Relaxed point defects in CaIn2As2 (P63/mmc)

Each is one defect in a periodic cell, named by the atoms that it adds and removes. Nearby atoms may have rearranged, and its site needn't be the most stable one. Unless it was free, the lattice is the bulk crystal's, which may come from another functional.

One interstitial In atom (As28Ca14In29, charge +2, atomic moments summing to 0.5 μB), relaxed in r2SCAN:
71
Lattice="8.3483 7.2298 0 -2.0871 10.8448 0 0 0 17.7829" pbc="T T T"
As 2.088 6.018 1.815
As 4.09 9.669 1.782
As 6.262 13.177 1.776
As 2.16 13.296 1.769
As 0.006 2.412 1.853
As 6.26 6.039 1.855
As -0.004 9.642 1.866
In 0.031 4.822 3.048
In 4.173 4.835 3.045
In 6.132 8.524 2.966
In 4.181 12.045 3.042
In 0.153 12.134 2.973
In 6.259 15.501 2.971
In 2.08 8.405 3.05
In 0.005 0.004 4.446
In 0.031 4.823 5.842
In 4.173 4.835 5.844
In 2.079 8.405 5.839
In 4.18 12.045 5.846
In 6.131 8.525 5.923
In 0.154 12.134 5.916
In 6.259 15.5 5.918
As 0.006 2.412 7.036
As 6.261 6.039 7.034
As -0.005 9.642 7.024
As 2.088 6.018 7.075
As 4.089 9.669 7.108
As 6.261 13.177 7.114
As 2.16 13.296 7.121
Ca 2.083 3.633 8.932
Ca 0.023 7.227 8.928
Ca 4.159 7.214 8.931
Ca -2.083 10.846 8.913
Ca 6.261 10.814 8.963
Ca 2.062 10.857 8.976
Ca 4.198 14.481 8.971
As -0.004 4.822 10.722
As 4.174 4.821 10.73
As 2.086 8.437 10.729
As 6.259 8.423 10.718
As -0.013 12.062 10.722
As 4.175 12.053 10.728
As 6.277 15.673 10.72
In -0.022 2.415 11.944
In 2.074 6.028 11.945
In 6.259 6.02 11.944
In 4.168 9.64 11.943
In -0.005 9.655 11.945
In 2.073 13.257 11.944
In 6.254 13.262 11.944
In -0.021 2.415 14.728
In 2.073 6.028 14.727
In 6.26 6.02 14.728
In 4.169 9.641 14.728
In -0.004 9.655 14.727
In 2.074 13.257 14.728
In 6.254 13.263 14.729
As 4.174 4.821 15.942
As 2.086 8.437 15.943
As 4.175 12.053 15.945
As -0.005 4.822 15.951
As 6.259 8.423 15.954
As -0.012 12.062 15.951
As 6.277 15.673 15.953
Ca 2.083 3.633 17.741
Ca 0.023 7.227 17.745
Ca 4.159 7.214 17.742
Ca 6.261 10.814 17.71
Ca 2.063 10.857 17.697
Ca 4.199 14.481 17.702
Ca -2.082 10.845 17.76

One interstitial In atom (As28Ca14In29, charge -2, atomic moments summing to 0.5 μB), relaxed in r2SCAN:
71
Lattice="8.3483 7.2298 0 -2.0871 10.8448 0 0 0 17.7829" pbc="T T T"
Ca 4.127 7.224 0.046
Ca 8.299 7.231 0.043
Ca 2.04 10.841 0.017
Ca 6.207 10.85 0.036
Ca 4.134 14.488 0
As 1.974 13.318 1.669
As 6.236 13.287 1.742
As -0.063 2.423 1.829
As 2.025 6.006 1.816
As 6.221 6.021 1.819
As -0.043 9.596 1.794
As 4.114 9.634 1.814
In 4.105 4.809 3.041
In 0.021 11.987 3.027
In 4.029 12.155 2.993
In -0.102 4.815 3.102
In 2.051 8.424 3.079
In 6.218 8.465 3.063
In 6.216 15.646 3.06
In 2.152 11.266 5.204
In 5.587 11.409 5.214
In 1.905 2.619 5.43
In 4.313 4.787 5.854
In 0.132 5.063 5.918
In 2.056 8.236 5.893
In 6.297 8.392 5.858
In 6.354 15.711 5.874
As 0.072 9.676 7.028
As 4.131 9.673 6.988
As 6.328 6.024 7.12
As 2.05 13.261 7.107
As 6.271 13.332 7.112
As -0.127 2.501 7.186
As 2.273 5.96 7.256
Ca 0.042 7.277 8.832
Ca -1.999 10.862 8.816
Ca 4.16 14.462 8.838
Ca 2.07 3.563 8.933
Ca 4.251 7.306 8.894
Ca 2.074 10.862 8.854
Ca 6.195 10.938 8.88
As -0.011 4.846 10.727
As 4.183 4.831 10.72
As 2.109 8.462 10.725
As 6.285 8.467 10.709
As 4.15 12.071 10.738
As 6.264 15.683 10.697
As 0.006 12.05 10.759
In -0.007 2.441 11.939
In 2.08 6.047 11.917
In 6.265 6.049 11.917
In -0.008 9.633 11.939
In 4.184 9.656 11.947
In 6.244 13.287 11.926
In 2.078 13.285 11.967
In -0.054 2.408 14.732
In 2.042 6.032 14.712
In 6.214 6.04 14.717
In -0.042 9.634 14.731
In 4.142 9.644 14.743
In 6.199 13.27 14.722
In 2.032 13.26 14.762
As -0.053 4.83 15.929
As 4.133 4.839 15.944
As 6.221 15.679 15.947
As 2.061 8.435 15.95
As 6.227 8.432 15.967
As -0.052 12.037 15.955
As 4.137 12.053 15.961
Ca 1.988 3.639 17.759
Ca -0.032 7.226 17.77

One interstitial As atom (As29Ca14In28, charge +1), relaxed in r2SCAN:
71
Lattice="8.3483 7.2298 0 -2.0871 10.8448 0 0 0 17.7829" pbc="T T T"
As 4.156 9.696 1.72
As 2.277 13.377 1.745
As 0.13 2.447 1.76
As 2.09 6.031 1.775
As -0.007 9.717 1.757
As 6.305 13.283 1.759
As 6.36 6.216 1.853
In 0.011 4.856 3.023
In 1.989 8.481 2.96
In 0.261 12.138 2.974
In 4.26 12.074 3.02
In 4.148 4.9 3.101
In 6.363 15.647 3.053
As 7.678 7.888 3.21
In 4.965 8.024 3.599
In -0.004 4.85 5.811
In 2.09 8.463 5.795
In 0.04 12.056 5.777
In 4.186 12.073 5.823
In 6.284 15.674 5.846
In 4.185 4.805 5.888
In 6.175 8.392 6.086
As -0.004 2.408 6.963
As 2.083 6.051 7.025
As -0.001 9.676 7.03
As 6.273 5.97 7.12
As 4.096 9.705 7.131
As 2.091 13.246 7.072
As 6.265 13.266 7.052
Ca 2.091 3.635 8.861
Ca 4.149 7.24 8.905
Ca 0.008 7.256 8.862
Ca -2.059 10.856 8.898
Ca 2.058 10.878 8.936
Ca 6.268 10.878 8.883
Ca 4.184 14.436 8.919
As 0.016 4.844 10.68
As 4.179 4.836 10.693
As 2.087 8.446 10.708
As 6.275 8.457 10.672
As 0.004 12.088 10.71
As 4.193 12.066 10.718
As 6.278 15.678 10.695
In -0.01 2.445 11.904
In 2.086 6.034 11.919
In 6.267 6.048 11.889
In 4.18 9.649 11.903
In -0.004 9.665 11.906
In 2.097 13.284 11.918
In 6.28 13.275 11.918
In 0.029 2.465 14.689
In 2.127 6.053 14.708
In 6.312 6.081 14.679
In 0.045 9.691 14.687
In 4.212 9.673 14.688
In 2.151 13.307 14.7
In 6.316 13.284 14.709
As 4.254 4.878 15.929
As 2.127 8.474 15.901
As 6.308 8.481 15.912
As 0.056 12.107 15.89
As 4.228 12.077 15.919
As 6.315 15.716 15.904
As 0.054 4.844 15.951
Ca 0.078 0.079 17.665
Ca 2.219 3.655 17.701
Ca 0.046 7.274 17.713
Ca 4.191 7.308 17.701
Ca 2.108 10.884 17.709
Ca 6.305 10.874 17.748
Ca 4.287 14.488 17.679

One interstitial As atom (As29Ca14In28, charge -1), relaxed in r2SCAN:
71
Lattice="8.3483 7.2298 0 -2.0871 10.8448 0 0 0 17.7829" pbc="T T T"
Ca 0.017 0.043 0.004
Ca 4.203 7.184 0.012
Ca 6.2 10.86 0.011
Ca 2.291 3.49 0.322
As 2.606 12.972 0.965
As -0.134 2.426 1.815
As -0.051 9.666 1.844
As 6.361 13.247 1.847
As 6.274 5.979 1.874
As 2.089 6.112 1.85
As 4.152 9.549 1.858
In 4.201 12.031 2.942
In 0.067 4.821 3.076
In 6.214 8.386 3.088
In 2.034 8.507 3.1
As 1.678 13.436 3.147
In 6.275 15.613 3.084
In 4.128 5.188 3.27
In -0.44 11.905 3.254
In 4.195 12.043 5.769
In 0.019 4.809 5.887
In 6.261 8.433 5.896
In 2.051 8.452 5.905
In 6.266 15.654 5.894
In 4.173 4.964 6.011
In -0.141 11.985 5.998
As 2.059 13.26 7.001
As 4.149 9.648 7.091
As 6.253 13.239 7.096
As -0.075 2.444 7.195
As 2.025 6.073 7.189
As 6.317 6.057 7.191
As -0.034 9.598 7.204
Ca 2.086 3.615 8.891
Ca 4.176 7.251 8.925
Ca 2.086 10.867 8.903
Ca 6.208 10.86 8.932
Ca 4.163 14.442 8.892
Ca 0 0.016 8.988
Ca -0.044 7.22 8.976
As -0.013 4.795 10.716
As 4.175 4.811 10.707
As 2.093 8.431 10.725
As 6.256 8.444 10.747
As 0.012 12.079 10.73
As 4.163 12.065 10.759
As 6.248 15.659 10.773
In 2.068 6.003 11.917
In 4.158 9.639 11.95
In 0.01 9.659 11.919
In -0.012 2.412 11.974
In 6.228 6.031 11.95
In 6.272 13.242 11.975
In 2.073 13.275 11.991
In 2.1 5.918 14.696
In 6.258 6.022 14.73
In 4.216 9.623 14.722
In 0.081 9.686 14.687
In 0.021 2.381 14.768
In 6.36 13.188 14.757
In 2.107 13.259 14.791
As 2.12 8.325 15.848
As 6.377 15.699 15.849
As 4.22 12.028 15.92
As 0.077 4.756 16.032
As 4.193 4.82 15.961
As 6.277 8.414 15.967
As 0.024 12.048 15.977
Ca 4.43 14.636 17.625
Ca 2.056 10.542 17.65
Ca 0.029 7.198 17.777

One interstitial As atom (As29Ca14In28, charge -3), loosely relaxed in r2SCAN:
71
Lattice="8.3483 7.2298 0 -2.0871 10.8448 0 0 0 17.7829" pbc="T T T"
Ca 0.053 0.123 0.005
Ca 2.14 3.749 0.042
Ca -0.088 7.331 0.036
Ca 4.194 7.269 0.078
Ca 6.257 10.906 0.091
Ca 4.179 14.539 0.054
As 2.099 13.027 1.214
As 1.993 6.208 1.691
As 6.358 6.155 1.705
As 0.094 2.54 1.809
As -0.055 9.781 1.826
As 4.197 9.735 1.859
As 6.233 13.309 1.894
In 0.084 4.927 3.035
In 6.342 8.534 2.998
In 2.043 8.578 2.998
In 0.204 12.336 3.025
In 3.957 12.358 3.04
In 6.242 15.771 3.023
In 4.174 6.174 3.561
As 2.038 14.41 3.831
In 0.05 4.705 5.841
In 2.133 8.274 5.8
In 6.204 8.264 5.792
In 0.038 11.873 5.826
In 4.115 11.896 5.824
In 6.256 15.567 5.837
In 4.157 4.574 6.188
As 6.249 13.129 7.036
As 0.005 2.284 7.051
As -0.007 9.477 7.127
As 4.166 9.484 7.105
As 2.034 5.948 7.206
As 6.307 5.932 7.18
As 2.077 12.948 7.336
Ca 6.261 10.727 8.815
Ca 2.063 3.463 8.891
Ca -0.05 7.12 8.903
Ca 4.174 7.111 8.897
Ca -2.051 10.754 8.885
Ca 4.188 14.304 8.88
Ca 2.074 10.625 8.988
As -0.022 4.7 10.694
As 4.185 4.701 10.713
As 6.268 8.343 10.695
As 4.201 11.933 10.732
As 6.247 15.561 10.732
As 2.086 8.29 10.778
As -0.002 11.947 10.775
In 2.069 5.861 11.929
In 6.244 5.947 11.931
In 4.189 9.529 11.946
In -0.033 2.316 11.956
In -0.023 9.524 11.959
In 6.269 13.149 11.952
In 2.107 13.151 11.966
In -0.024 2.415 14.739
In 2.071 5.95 14.707
In 6.253 6.064 14.723
In -0.017 9.643 14.729
In 4.193 9.642 14.722
In 6.28 13.243 14.731
In 2.118 13.26 14.765
As 4.199 4.848 15.921
As 2.092 8.358 15.854
As 4.216 12.037 15.937
As 0.006 12.065 15.902
As 6.244 15.675 15.921
As -0.004 4.814 15.972
As 6.262 8.454 15.97
Ca 2.094 10.639 17.65

One interstitial As atom (As29Ca14In28, charge +2, atomic moments summing to 0.5 μB), relaxed in r2SCAN:
71
Lattice="8.3483 7.2298 0 -2.0871 10.8448 0 0 0 17.7829" pbc="T T T"
As 4.119 9.705 1.707
As 6.313 13.251 1.736
As 2.26 13.378 1.749
As 0.055 2.411 1.807
As 2.1 6.029 1.763
As -0.052 9.728 1.789
As 6.369 6.237 1.866
In 1.956 8.472 2.937
In 0.03 4.863 3.043
In 0.259 12.146 3.006
In 4.26 12.078 3.024
In 4.169 4.897 3.089
In 6.337 15.578 3.058
As 7.684 7.86 3.284
In 4.921 8.078 3.6
In 0.003 4.859 5.827
In 2.109 8.446 5.797
In 0.057 12.067 5.804
In 4.203 12.084 5.823
In 6.291 15.662 5.848
In 4.194 4.827 5.892
In 6.247 8.421 6.102
As 0.034 2.429 6.994
As 2.094 6.053 7.027
As 0.019 9.668 7.005
As 6.291 5.991 7.101
As 4.128 9.698 7.092
As 2.111 13.263 7.057
As 6.272 13.267 7.06
Ca 2.11 3.64 8.889
Ca 4.159 7.245 8.915
Ca 0.012 7.255 8.88
Ca -2.048 10.856 8.911
Ca 2.078 10.871 8.932
Ca 6.276 10.884 8.902
Ca 4.19 14.449 8.926
As 0.023 4.847 10.685
As 4.186 4.841 10.697
As 2.092 8.447 10.71
As 6.279 8.459 10.674
As 0.014 12.084 10.705
As 4.194 12.07 10.712
As 6.284 15.679 10.7
In -0.004 2.444 11.896
In 2.093 6.037 11.921
In 6.271 6.051 11.885
In 0.002 9.666 11.905
In 4.181 9.655 11.897
In 2.1 13.285 11.913
In 6.282 13.271 11.915
In 0.025 2.467 14.678
In 2.121 6.051 14.711
In 6.304 6.072 14.67
In 0.036 9.689 14.685
In 4.197 9.672 14.679
In 2.14 13.308 14.698
In 6.31 13.274 14.708
As 4.248 4.874 15.932
As 2.117 8.476 15.902
As 6.298 8.477 15.889
As 0.043 12.111 15.89
As 4.214 12.074 15.917
As 6.306 15.708 15.899
As 0.049 4.837 15.952
Ca 0.055 0.07 17.62
Ca 2.203 3.654 17.694
Ca 0.039 7.267 17.697
Ca 4.19 7.311 17.674
Ca 2.071 10.885 17.69
Ca 6.285 10.857 17.703
Ca 4.283 14.479 17.667

One interstitial As atom (As29Ca14In28, charge -2, atomic moments summing to 0.5 μB), relaxed in r2SCAN:
71
Lattice="8.3483 7.2298 0 -2.0871 10.8448 0 0 0 17.7829" pbc="T T T"
Ca 0.046 0.09 0.015
Ca 2.108 3.681 0.006
Ca 4.187 7.239 0.014
Ca -0.07 7.302 0.018
Ca 4.194 14.496 0.009
Ca 6.258 10.875 0.072
As 2.101 13.052 1.319
As 6.341 6.108 1.711
As 2.008 6.154 1.69
As 0.059 2.495 1.836
As -0.048 9.704 1.847
As 4.192 9.658 1.84
As 6.247 13.275 1.879
In 2.061 8.509 3.03
In 6.312 8.476 3.024
In 0.106 12.199 3.049
In 4.056 12.189 3.027
In 6.223 15.71 3.045
In 0.085 4.888 3.051
In 4.165 5.941 3.411
As 2.032 14.219 3.69
In 2.099 8.319 5.845
In 6.254 8.315 5.832
In 4.139 11.927 5.832
In 0.054 4.746 5.858
In 0.022 11.902 5.855
In 6.254 15.591 5.856
In 4.172 4.732 6.083
As 6.253 13.158 7.046
As 0.006 2.328 7.067
As -0.01 9.51 7.139
As 4.172 9.511 7.099
As 2.033 5.985 7.218
As 6.324 5.977 7.191
As 2.083 13.061 7.239
Ca 6.258 10.759 8.837
Ca 2.078 3.512 8.891
Ca -0.05 7.15 8.931
Ca 4.181 7.151 8.917
Ca 2.085 10.696 8.947
Ca -2.047 10.788 8.915
Ca 4.184 14.352 8.879
As -0.018 4.73 10.709
As 4.184 4.737 10.719
As 6.271 8.377 10.717
As 4.194 11.969 10.723
As 6.249 15.589 10.744
As 2.09 8.342 10.765
As 0.008 11.982 10.759
In 2.071 5.912 11.927
In 6.245 5.973 11.94
In 4.183 9.571 11.949
In -0.016 2.344 11.959
In -0.016 9.563 11.951
In 2.108 13.183 11.955
In 6.261 13.174 11.955
In -0.014 2.411 14.744
In 2.068 5.968 14.708
In 6.25 6.053 14.731
In -0.015 9.643 14.726
In 4.185 9.64 14.731
In 6.262 13.243 14.74
In 2.109 13.25 14.753
As 4.186 4.83 15.924
As 2.087 8.376 15.877
As 0.01 12.054 15.923
As 6.25 15.676 15.93
As -0.009 4.814 15.97
As 6.267 8.448 15.97
As 4.198 12.033 15.956
Ca 2.087 10.662 17.704

Ca in place of one In atom (As28Ca15In27, charge +1), loosely relaxed in r2SCAN:
70
Lattice="8.3483 7.2298 0 -2.0871 10.8448 0 0 0 17.7829" pbc="T T T"
Ca 4.132 7.197 0.026
Ca -0.001 7.292 0.027
Ca 2.136 10.821 0.035
Ca 6.224 10.87 0.049
Ca 2.125 3.633 0.058
Ca 6.249 18.03 0.058
As -0.004 2.408 1.807
As 2.069 6.025 1.829
As 6.251 6.022 1.82
As 4.184 9.623 1.823
As 0.009 9.653 1.832
As 2.096 13.245 1.813
As 6.267 13.264 1.808
In 4.177 4.809 3.045
In 4.196 12.046 3.043
In 6.269 15.667 3.045
In -0.01 4.809 3.053
In 2.099 8.434 3.06
In 6.281 8.424 3.058
In 0.008 12.069 3.052
In 0.002 4.812 5.842
In 4.181 4.81 5.837
In 2.097 8.429 5.849
In 6.273 8.426 5.845
In 4.189 12.039 5.833
In 0.009 12.051 5.841
In 6.273 15.659 5.837
As 2.082 6.017 7.04
As 6.261 6.014 7.042
As -0.002 9.644 7.04
As 4.178 9.635 7.046
As 2.097 13.249 7.043
As 6.257 13.254 7.046
As -0.001 2.407 7.051
Ca 2.082 3.614 8.871
Ca -0.006 7.239 8.877
Ca 4.162 7.218 8.879
Ca 8.341 7.234 8.875
Ca 2.092 10.841 8.881
Ca 6.258 10.847 8.876
Ca 4.173 14.456 8.879
As 4.165 4.801 10.718
As -0.007 4.869 10.657
As 2.078 8.431 10.72
As 6.207 8.415 10.652
As 0.035 12.032 10.66
As 4.184 12.055 10.722
As 6.247 15.682 10.715
In 2.055 6.022 11.888
In 6.224 6.046 11.887
In 4.17 9.631 11.891
In -0.006 9.658 11.891
In 2.069 13.233 11.9
In 6.273 13.273 11.892
Ca -0.02 2.411 12.099
In 2.131 6.049 14.695
In 6.256 5.983 14.696
In -0.009 9.591 14.698
In 4.126 9.671 14.694
In 2.106 13.273 14.704
In 6.214 13.273 14.7
In 0.008 2.407 15.25
As 6.206 8.402 15.948
As 4.176 4.815 15.952
As 0.008 4.887 15.95
As 2.093 8.436 15.954
As 0.061 12.003 15.979
As 4.174 12.051 15.952
As 6.26 15.664 15.951
Ca 4.175 14.458 17.777

Ca in place of one In atom (As28Ca15In27, charge -3), loosely relaxed in r2SCAN:
70
Lattice="8.3483 7.2298 0 -2.0871 10.8448 0 0 0 17.7829" pbc="T T T"
Ca 0.037 0.064 0.011
Ca 0.045 7.331 0.035
Ca 4.156 7.257 0.022
Ca 6.281 11.047 0.099
As 6.268 6.05 1.843
As 4.155 9.7 1.848
As 2.108 13.303 1.799
As 0.028 2.465 1.851
As 2.101 6.06 1.869
As 0.016 9.704 1.859
As 6.251 13.353 1.884
In 6.267 8.473 3.014
In 4.203 4.839 3.061
In 0.004 4.867 3.055
In 2.1 8.491 3.066
In 0.041 12.122 3.053
In 4.167 12.103 3.064
In 6.276 15.742 3.093
In -0.057 4.736 5.835
In 4.167 4.711 5.847
In 6.212 8.324 5.808
In 2.059 8.361 5.84
In 0.005 11.964 5.841
In 4.158 11.97 5.844
In 6.254 15.586 5.88
As -0.064 2.298 7.004
As 2.043 5.933 7.007
As 4.149 9.553 7.047
As 6.223 5.93 7.058
As -0.005 9.572 7.071
As 2.076 13.157 7.076
As 6.224 13.169 7.083
Ca 1.958 3.445 8.794
Ca 0.03 7.114 8.918
Ca 4.085 7.082 8.903
Ca 6.215 10.691 8.947
Ca 6.226 17.933 8.904
Ca 2.118 10.711 8.953
Ca 4.145 14.347 8.953
As 3.947 4.61 10.467
As -0.025 4.723 10.638
As 6.141 8.149 10.575
As 0.047 11.884 10.587
As 6.317 15.537 10.612
As 2.089 8.332 10.809
As 4.184 11.942 10.795
In 2.044 5.853 11.91
In -0.068 9.568 11.921
In 2.012 13.182 11.893
In 6.305 13.175 11.925
Ca -0.087 2.155 11.968
In 6.106 5.563 11.976
In 4.275 9.451 11.97
In 6.661 6.54 14.61
In 2.119 6.024 14.74
In -0.013 9.713 14.742
In 2.108 13.392 14.714
In 4.302 9.64 14.809
In 6.318 13.352 14.753
In -0.124 2.498 14.913
As 4.324 4.974 15.874
As 2.121 8.479 15.92
As 4.198 12.124 15.918
As 0.054 12.108 16.017
As 0.04 4.973 16.116
As 6.329 15.711 16.051
As 6.214 8.644 16.421
Ca 2.155 3.695 17.7
Ca 2.132 10.886 17.726
Ca 4.194 14.548 17.699

Ca in place of one As atom (As27Ca15In28, charge +1), relaxed in r2SCAN:
70
Lattice="8.3483 7.2298 0 -2.0871 10.8448 0 0 0 17.7829" pbc="T T T"
Ca 2.072 10.815 0
As 6.184 6.019 1.748
As 4.398 9.62 1.729
As 2.024 5.931 1.832
As 1.967 13.223 1.829
As 6.26 13.163 1.794
As 0.007 9.546 1.855
Ca -0.052 3.986 2.812
In -0.339 12.007 2.896
In 6.565 8.359 2.964
In 2.337 8.505 2.992
In 4.142 12.018 3.01
In 6.102 15.649 2.982
In 4.123 4.784 3.055
In 0.076 6.804 4.033
In 4.176 4.772 5.845
In 2.14 8.382 5.847
In 6.338 8.39 5.821
In -0.05 12.027 5.756
In 4.181 12.009 5.812
In 6.251 15.587 5.835
In 0 4.576 5.909
As 6.258 5.978 7.031
As 0.012 9.602 6.979
As 4.228 9.585 7.009
As 2.058 13.183 6.997
As 2.097 5.968 7.081
As 6.24 13.191 7.081
As 0.001 2.257 7.22
Ca -0.004 7.168 8.839
Ca 2.092 10.795 8.843
Ca 2.102 3.55 8.883
Ca 4.179 7.178 8.878
Ca 6.266 10.792 8.899
Ca 4.16 14.399 8.864
Ca 6.271 17.963 8.915
As 0.012 4.767 10.7
As 4.181 4.773 10.71
As 2.08 8.389 10.688
As 6.259 8.376 10.703
As 0.005 11.978 10.691
As 4.165 11.987 10.71
As 6.27 15.584 10.711
In 0 2.352 11.893
In 2.078 5.984 11.902
In 6.267 5.975 11.904
In -0.005 9.584 11.919
In 4.161 9.573 11.911
In 2.067 13.196 11.891
In 6.261 13.181 11.907
In -0.011 2.364 14.688
In 2.077 6.01 14.698
In 6.304 6.013 14.692
In -0.012 9.598 14.717
In 4.151 9.575 14.705
In 2.016 13.236 14.671
In 6.252 13.206 14.698
As 4.213 4.81 15.872
As 4.106 12.029 15.863
As 6.261 15.602 15.937
As 0.013 4.755 15.955
As 2.071 8.403 15.953
As 6.282 8.407 15.953
As -0.027 12.012 15.962
Ca 6.115 10.906 17.531
Ca 2.265 3.639 17.611
Ca 4.135 7.199 17.738
Ca 6.273 17.936 17.726
Ca -0.009 7.164 17.775
Ca 4.165 14.396 17.765

Ca in place of one As atom (As27Ca15In28, charge +3), relaxed in r2SCAN:
70
Lattice="8.3483 7.2298 0 -2.0871 10.8448 0 0 0 17.7829" pbc="T T T"
As 6.279 5.781 1.709
As 2.13 5.944 1.738
As -0.004 9.57 1.738
As 2.061 13.187 1.797
As 4.353 9.59 1.853
As 6.407 13.021 1.864
In -0.329 12.101 2.731
In 2.163 8.509 2.969
In 6.295 15.591 3.011
In 4.129 4.702 3.051
In 6.104 7.922 3.078
In 4.157 12.053 3.078
In 0.213 6.197 3.53
Ca 7.611 10.497 3.647
In 0.065 12.039 5.586
In 4.18 4.802 5.835
In 2.085 8.456 5.823
In 6.276 15.665 5.836
In 6.207 8.356 5.904
In 4.187 12.084 5.863
In 0.052 5.077 6.155
As 0.003 2.481 6.792
As -0.008 9.692 6.969
As 4.169 9.653 7.005
As 2.048 13.235 7.004
As 6.259 5.998 7.053
As 2.208 6.118 7.157
As 6.197 13.329 7.158
Ca 2.117 3.611 8.885
Ca 0.013 7.293 8.939
Ca -2.065 10.832 8.868
Ca 2.068 10.849 8.88
Ca 6.261 10.853 8.891
Ca 4.213 7.263 8.987
Ca 4.126 14.468 8.957
As 0.013 4.816 10.659
As 4.168 4.825 10.724
As 6.302 8.447 10.682
As 2.091 8.453 10.723
As -0.004 12.049 10.672
As 4.164 12.034 10.695
As 6.266 15.674 10.71
In 0.016 2.423 11.9
In 2.062 6.028 11.909
In 6.265 6.036 11.908
In 4.191 9.636 11.906
In -0.01 9.658 11.923
In 2.069 13.244 11.901
In 6.263 13.238 11.875
In 0.019 2.351 14.681
In 2.101 5.97 14.694
In 6.28 5.969 14.692
In 0.011 9.589 14.708
In 4.191 9.55 14.687
In 2.053 13.212 14.686
In 6.28 13.169 14.662
As 0.026 4.735 15.932
As 4.202 4.773 15.912
As 2.109 8.383 15.917
As 6.31 8.376 15.938
As -0.002 11.998 15.947
As 4.162 11.981 15.866
As 6.272 15.571 15.895
Ca 6.205 10.822 17.554
Ca 2.189 3.572 17.672
Ca 0.027 7.146 17.673
Ca 4.193 7.196 17.702
Ca -2.055 10.679 17.661
Ca 2.093 10.789 17.716
Ca 4.202 14.302 17.683

Ca in place of one As atom (As27Ca15In28, charge -1), relaxed in r2SCAN:
70
Lattice="8.3483 7.2298 0 -2.0871 10.8448 0 0 0 17.7829" pbc="T T T"
Ca 2.157 3.648 0.116
Ca 6.226 10.886 0.139
Ca 6.251 18.004 0.111
As 4.031 9.682 1.748
As 2.237 13.227 1.74
As 6.155 5.917 1.758
As 2.195 6.13 1.765
As 0.02 9.49 1.768
As 6.22 13.406 1.766
In 0.025 4.787 2.577
In 6.269 8.463 2.575
In -0.017 12.07 2.562
In 4.134 4.739 3.026
In 4.269 12.047 3.013
In 6.213 15.753 3.029
In 2.085 8.438 3.077
Ca -0.005 2.398 4.187
In 0.01 5.075 5.715
In 6.038 8.317 5.732
In 0.219 11.925 5.722
In 4.159 4.771 5.838
In 4.223 12.052 5.826
In 6.236 15.71 5.838
In 2.093 8.433 5.872
As -0.007 2.412 7.034
As 2.117 6.039 7.106
As 6.209 5.997 7.104
As -0.003 9.609 7.107
As 4.133 9.665 7.113
As 2.138 13.228 7.103
As 6.252 13.309 7.09
Ca 2.074 3.601 8.829
Ca 8.336 7.25 8.831
Ca 6.276 10.848 8.826
Ca 0.005 7.223 8.905
Ca 4.173 7.247 8.909
Ca 2.068 10.843 8.915
Ca 4.171 14.464 8.927
As -0.007 4.808 10.697
As 4.163 4.818 10.739
As 6.273 8.441 10.696
As 4.18 12.043 10.738
As -0.008 12.064 10.7
As 6.262 15.673 10.737
As 2.084 8.434 10.756
In -0.01 2.413 11.931
In 2.054 6.006 11.942
In 6.249 6.045 11.943
In 4.191 9.632 11.942
In -0.015 9.671 11.938
In 2.07 13.247 11.949
In 6.266 13.251 11.945
In -0.008 2.413 14.731
In 2.046 5.997 14.732
In 6.254 6.053 14.746
In 4.207 9.622 14.735
In -0.01 9.684 14.729
In 6.273 13.24 14.749
In 2.064 13.239 14.753
As 4.156 4.82 15.927
As 2.086 8.432 15.893
As 4.187 12.025 15.936
As 6.275 15.683 15.927
As -0.003 4.774 16.012
As 6.307 8.458 16.013
As -0.038 12.076 16.012
Ca 0.022 7.215 17.732
Ca 4.172 7.259 17.727
Ca 2.058 10.826 17.732
Ca 4.181 14.462 17.693

Ca in place of one As atom (As27Ca15In28, charge +2, atomic moments summing to 0.5 μB), relaxed in r2SCAN:
70
Lattice="8.3483 7.2298 0 -2.0871 10.8448 0 0 0 17.7829" pbc="T T T"
As 6.203 5.981 1.757
As -0.011 9.539 1.793
As 4.332 9.597 1.761
As 6.328 13.114 1.84
As 2.009 13.225 1.81
As 1.988 5.879 1.852
Ca -0.006 3.854 2.926
In 6.506 8.348 2.928
In -0.22 11.97 2.89
In 2.253 8.483 2.973
In 4.156 12.014 3.022
In 6.133 15.65 2.979
In 4.128 4.772 3.057
In 0.04 6.721 3.942
In -0.01 12.023 5.747
In 4.182 4.774 5.841
In 2.11 8.392 5.843
In 6.298 8.39 5.78
In 4.176 12.014 5.815
In 6.256 15.604 5.848
In 0.002 4.763 6.058
As 6.259 5.997 7.016
As 0.001 9.617 6.988
As 4.21 9.589 6.985
As 2.063 13.195 7.003
As 0.001 2.325 7.081
As 2.134 6.011 7.114
As 6.206 13.23 7.12
Ca 2.109 3.559 8.896
Ca -0.001 7.2 8.891
Ca 4.196 7.202 8.911
Ca 2.088 10.801 8.858
Ca 6.254 10.797 8.903
Ca 4.141 14.424 8.903
Ca 6.264 17.996 8.895
As 0.007 4.772 10.688
As 4.173 4.786 10.715
As 2.084 8.402 10.702
As 6.269 8.393 10.695
As -0.004 11.991 10.681
As 4.161 11.995 10.706
As 6.264 15.611 10.709
In 0.002 2.365 11.897
In 2.068 5.99 11.905
In 6.263 5.989 11.905
In -0.009 9.599 11.919
In 4.168 9.586 11.915
In 2.061 13.205 11.891
In 6.259 13.193 11.896
In -0.014 2.355 14.687
In 2.078 5.997 14.698
In 6.293 6.005 14.69
In -0.006 9.591 14.713
In 4.156 9.571 14.705
In 2.029 13.228 14.674
In 6.255 13.194 14.687
As 0.006 4.74 15.947
As 4.213 4.8 15.879
As 2.077 8.392 15.945
As -0.024 12.005 15.949
As 4.124 12.02 15.873
As 6.26 15.594 15.92
As 6.276 8.396 15.953
Ca 2.254 3.616 17.598
Ca 6.13 10.867 17.559
Ca -0.004 7.137 17.728
Ca 4.128 7.181 17.745
Ca 6.264 17.935 17.693
Ca 2.076 10.811 17.753
Ca 4.193 14.378 17.757
